Relaxed structures from a DFT study of SiF2N(CH3)2 adsorbed on Si-terminated hexagonal MoSi2(10-11)

They can include metastable forms and reference structures, such as a clean host or a free molecule. Learned potentials proposed many of the starting structures, and made any amorphous part.

A slab (C2F2H6Mo18NSi43), relaxed in rev-vdW-DF2 with the first 27 atoms held:
72
Lattice="10.3614 0 0 -1.1248 10.3002 0 0 0 25" pbc="T T F"
Si 4.466 0.665 6
Si 9.451 2.389 6.018
Si 7.545 4.098 6
Si 2.169 5.822 6.018
Si 0.262 7.532 6
Si 5.248 9.255 6.018
Si 1.502 1.751 6.596
Si 4.58 5.184 6.596
Si 7.659 8.617 6.596
Si 7.383 1.099 7.139
Mo 5.476 2.832 7.148
Si 0.1 4.532 7.139
Mo 8.555 6.265 7.148
Si 3.179 7.965 7.139
Mo 1.273 9.699 7.148
Mo 9.818 0.487 7.717
Mo 2.536 3.92 7.717
Mo 5.614 7.354 7.717
Si 3.408 1.566 8.296
Mo 8.417 3.292 8.287
Si 6.487 4.999 8.296
Mo 1.134 6.726 8.287
Si -0.796 8.433 8.296
Mo 4.213 10.159 8.287
Si 0.491 2.657 8.839
Si 3.57 6.09 8.839
Si 6.649 9.524 8.839
Si 1.398 0.372 9.371
Si 6.374 2.106 9.445
Si 4.451 3.81 9.371
Si 9.435 5.528 9.43
Si 7.55 7.231 9.368
Si 2.164 8.971 9.424
Si 8.78 1.472 10.065
Si 1.483 4.913 10.082
Si 4.568 8.344 10.079
Mo 2.358 2.559 10.476
Mo 5.421 5.979 10.47
Mo 8.516 9.415 10.461
Si 4.283 0.842 10.586
Si 0.07 7.699 10.576
Si 7.356 4.231 10.664
Mo 6.712 0.187 11.174
Mo 9.806 3.619 11.177
Mo 2.496 7.069 11.172
Mo 8.337 6.484 11.607
Mo 1.064 9.916 11.617
Mo 5.267 3.05 11.694
Si 0.312 1.277 11.82
Si 3.388 4.725 11.839
Si 6.456 8.123 11.844
Si 0.377 5.854 12.225
Si 3.473 9.284 12.225
Si 7.731 2.296 12.412
Si 7.681 10.232 12.748
Si 3.102 1.717 12.802
Si 1.51 3.498 12.826
Si 6.247 5.296 12.791
Si 4.522 6.934 12.828
Si 9.41 8.581 12.826
Si 5.61 2.644 14.121
H 8.028 4.574 14.328
N 7.501 2.496 14.399
F 5.209 1.244 14.859
H 7.389 0.43 14.966
H 9.282 3.492 14.98
C 8.2 3.691 14.954
H 8.963 1.234 15.292
C 7.87 1.359 15.289
F 5.204 3.699 15.284
H 7.83 3.892 15.97
H 7.528 1.59 16.31

A slab (C2F2H6Mo18NSi43), relaxed in rev-vdW-DF2 with the first 27 atoms held:
72
Lattice="10.3614 0 0 -1.1248 10.3002 0 0 0 25" pbc="T T F"
Si 4.466 0.665 6
Si 9.451 2.389 6.018
Si 7.545 4.098 6
Si 2.169 5.822 6.018
Si 0.262 7.532 6
Si 5.248 9.255 6.018
Si 1.502 1.751 6.596
Si 4.58 5.184 6.596
Si 7.659 8.617 6.596
Si 7.383 1.099 7.139
Mo 5.476 2.832 7.148
Si 0.1 4.532 7.139
Mo 8.555 6.265 7.148
Si 3.179 7.965 7.139
Mo 1.273 9.699 7.148
Mo 9.818 0.487 7.717
Mo 2.536 3.92 7.717
Mo 5.614 7.354 7.717
Si 3.408 1.566 8.296
Mo 8.417 3.292 8.287
Si 6.487 4.999 8.296
Mo 1.134 6.726 8.287
Si -0.796 8.433 8.296
Mo 4.213 10.159 8.287
Si 0.491 2.657 8.839
Si 3.57 6.09 8.839
Si 6.649 9.524 8.839
Si 1.382 0.373 9.393
Si 6.357 2.1 9.43
Si 4.47 3.804 9.375
Si 9.446 5.541 9.417
Si 7.55 7.239 9.373
Si 2.17 8.967 9.426
Si 8.757 1.481 10.07
Si 1.495 4.9 10.06
Si 4.574 8.346 10.071
Mo 2.342 2.549 10.486
Mo 5.422 5.992 10.486
Mo 8.519 9.432 10.483
Si 4.269 0.832 10.617
Si 7.347 4.265 10.581
Si 0.07 7.725 10.602
Mo 2.493 7.056 11.143
Mo 6.715 0.182 11.172
Mo 9.775 3.634 11.166
Mo 5.268 3.058 11.613
Mo 8.334 6.477 11.608
Mo 1.057 9.943 11.709
Si 0.263 1.292 11.813
Si 3.394 4.719 11.846
Si 6.451 8.125 11.849
Si 7.664 2.407 12.233
Si 0.38 5.818 12.159
Si 3.485 9.211 12.22
Si 8.758 0.026 12.83
Si 3.249 1.851 12.83
Si 1.49 3.489 12.827
Si 6.296 5.175 12.834
Si 4.535 6.87 12.855
Si 9.18 8.471 12.901
Si 0.736 9.898 14.2
H 1.107 7.09 14.387
N -0.453 8.504 14.733
F 1.162 0.79 15.053
H -0.397 6.406 15.094
C 0.288 7.269 15.1
F 2.008 9.528 15.145
H 8.355 9.706 15.549
H 8.18 7.945 15.827
C 8.894 8.783 15.783
H 0.725 7.395 16.1
H -0.965 8.89 16.755

A slab (C2F2H6Mo18NSi43), relaxed in rev-vdW-DF2 with the first 27 atoms held:
72
Lattice="10.3614 0 0 -1.1248 10.3002 0 0 0 25" pbc="T T F"
Si 4.466 0.665 6
Si 9.451 2.389 6.018
Si 7.545 4.098 6
Si 2.169 5.822 6.018
Si 0.262 7.532 6
Si 5.248 9.255 6.018
Si 1.502 1.751 6.596
Si 4.58 5.184 6.596
Si 7.659 8.617 6.596
Si 7.383 1.099 7.139
Mo 5.476 2.832 7.148
Si 0.1 4.532 7.139
Mo 8.555 6.265 7.148
Si 3.179 7.965 7.139
Mo 1.273 9.699 7.148
Mo 9.818 0.487 7.717
Mo 2.536 3.92 7.717
Mo 5.614 7.354 7.717
Si 3.408 1.566 8.296
Mo 8.417 3.292 8.287
Si 6.487 4.999 8.296
Mo 1.134 6.726 8.287
Si -0.796 8.433 8.296
Mo 4.213 10.159 8.287
Si 0.491 2.657 8.839
Si 3.57 6.09 8.839
Si 6.649 9.524 8.839
Si 1.384 0.375 9.388
Si 6.359 2.1 9.422
Si 4.468 3.804 9.368
Si 9.453 5.54 9.413
Si 7.552 7.238 9.369
Si 2.153 8.969 9.425
Si 4.55 8.344 10.048
Si 8.763 1.47 10.069
Si 1.494 4.906 10.062
Mo 2.345 2.561 10.475
Mo 5.417 5.994 10.489
Mo 8.527 9.412 10.531
Si 4.266 0.839 10.598
Si 7.343 4.251 10.563
Si 0.063 7.743 10.665
Mo 6.696 0.191 11.143
Mo 9.774 3.621 11.168
Mo 2.492 7.058 11.154
Mo 5.261 3.061 11.604
Mo 8.298 6.441 11.601
Mo 1.103 9.986 11.675
Si 0.266 1.266 11.832
Si 3.391 4.72 11.838
Si 6.375 8.124 11.826
Si 7.646 2.416 12.231
Si 0.362 5.797 12.152
Si 3.495 9.234 12.206
Si 8.663 0.075 12.822
Si 3.257 1.845 12.822
Si 1.482 3.466 12.82
Si 6.275 5.141 12.825
Si 4.534 6.87 12.872
Si 8.695 8.349 13.05
Si 0.661 9.796 14.139
H 0.813 6.972 14.377
N -0.657 8.49 14.697
F 1.159 0.723 15.01
H 9.636 6.392 15.099
C 0.007 7.212 15.086
F 1.866 9.317 15.13
H 8.299 9.838 15.575
C 8.809 8.903 15.823
H 8.063 8.114 16.002
H 0.458 7.336 16.081
H -0.944 9.049 16.727

A slab (C2F2H6Mo18NSi43), relaxed in rev-vdW-DF2 with the first 27 atoms held:
72
Lattice="10.3614 0 0 -1.1248 10.3002 0 0 0 25" pbc="T T F"
Si 4.466 0.665 6
Si 9.451 2.389 6.018
Si 7.545 4.098 6
Si 2.169 5.822 6.018
Si 0.262 7.532 6
Si 5.248 9.255 6.018
Si 1.502 1.751 6.596
Si 4.58 5.184 6.596
Si 7.659 8.617 6.596
Si 7.383 1.099 7.139
Mo 5.476 2.832 7.148
Si 0.1 4.532 7.139
Mo 8.555 6.265 7.148
Si 3.179 7.965 7.139
Mo 1.273 9.699 7.148
Mo 9.818 0.487 7.717
Mo 2.536 3.92 7.717
Mo 5.614 7.354 7.717
Si 3.408 1.566 8.296
Mo 8.417 3.292 8.287
Si 6.487 4.999 8.296
Mo 1.134 6.726 8.287
Si -0.796 8.433 8.296
Mo 4.213 10.159 8.287
Si 0.491 2.657 8.839
Si 3.57 6.09 8.839
Si 6.649 9.524 8.839
Si 1.398 0.37 9.37
Si 6.364 2.102 9.44
Si 4.468 3.8 9.369
Si 9.437 5.527 9.424
Si 7.548 7.239 9.375
Si 2.168 8.975 9.431
Si 8.76 1.482 10.069
Si 1.484 4.908 10.077
Si 4.567 8.352 10.085
Mo 2.342 2.557 10.476
Mo 5.42 5.988 10.473
Mo 8.507 9.43 10.5
Si 4.282 0.842 10.59
Si 7.353 4.244 10.599
Si 0.08 7.693 10.567
Mo 6.711 0.187 11.21
Mo 9.787 3.62 11.174
Mo 2.502 7.063 11.184
Mo 5.253 3.062 11.595
Mo 8.338 6.466 11.605
Mo 1.06 9.913 11.62
Si 0.327 1.305 11.771
Si 3.389 4.711 11.809
Si 6.43 8.077 11.847
Si 0.39 5.829 12.218
Si 3.464 9.29 12.248
Si 7.621 2.425 12.393
Si 7.628 10.202 12.701
Si 3.226 1.737 12.827
Si 1.513 3.459 12.827
Si 6.27 5.168 12.784
Si 4.532 6.869 12.848
Si -0.868 8.481 12.798
N 7.876 2.364 14.488
H 9.308 3.94 14.56
Si 9.037 0.962 14.689
H 6.166 1.097 14.665
H 5.837 2.84 14.83
H 7.639 4.414 14.985
C 6.545 2.039 15.086
C 8.398 3.626 15.087
F 0.063 1.585 15.184
F 8.499 0.162 15.973
H 6.638 1.945 16.178
H 8.621 3.471 16.154
